Ca4SiI3Br (P-43m)

Ca4SiI3Br was built from Ca4SiBr4 (P-43m; itself a randomly generated crystal) by replacing 75% of the Br by I in an ordered pattern.

Method
Structure relaxed by LDA in the program GPAW. Also run on that structure: the hybrid HSE06 (VASP). Relaxed separately: the machine-learned potential PET-OMAD-S.

Computing times, on virtual CPUs of a shared server
Method | k-points | One run
LDA (GPAW) | 4×4×4 | 2.7 min on 2 CPUs
HSE06 (VASP) | 2×2×2 | not given
PET-OMAD-S | n/a | under 1 s on 1 CPU
One run is the wall time to compute the 9-atom cell from scratch, at fixed geometry with those k-points, plus any analysis of its bands, orbitals and charges, which differs between methods.

A machine-learned potential finds that this structure, once disturbed, distorts and gains at least 34 meV per atom. Spin-orbit coupling is left out of the properties listed below, though the crystal holds I. The formation energy's elemental references include the Br2 molecule and the I2 molecule.

Properties
Property | Method and value
Band gap (eV) | LDA gives 0.53, HSE06 gives 1.19
Formation energy (eV/atom) | LDA gives −1.231, PET-OMAD-S gives −1.091
Volume per atom (Å³) | LDA gives 37.75, PET-OMAD-S gives 39.38
Harmonic-mean electron mass (m_e) | LDA gives 0.196
Harmonic-mean hole mass (m_e) | LDA gives 0.53

In LDA the gap is direct; the valence edge is mainly Si p and Ca d; the conduction edge is mainly I s and Ca d.

Stability
At 0 K, LDA finds it unstable, with imaginary vibration at the zone centre (down to 38i cm⁻¹).

Structure
The crystal is cubic (P-43m). Its primitive cell in extended XYZ format, in Å:
9
Lattice="6.9778 0 0 0 6.9778 0 0 0 6.9778" pbc="T T T"
Si 3.489 3.489 3.489
Ca 1.844 5.134 1.844
Ca 5.134 1.844 1.844
Ca 5.134 5.134 5.134
Ca 1.844 1.844 5.134
Br 0 0 0
I 0 3.489 0
I 3.489 0 0
I 0 0 3.489

Ca has 1 Br at 3.19, 3 I at 3.08 and 1 Si at 2.85 Å.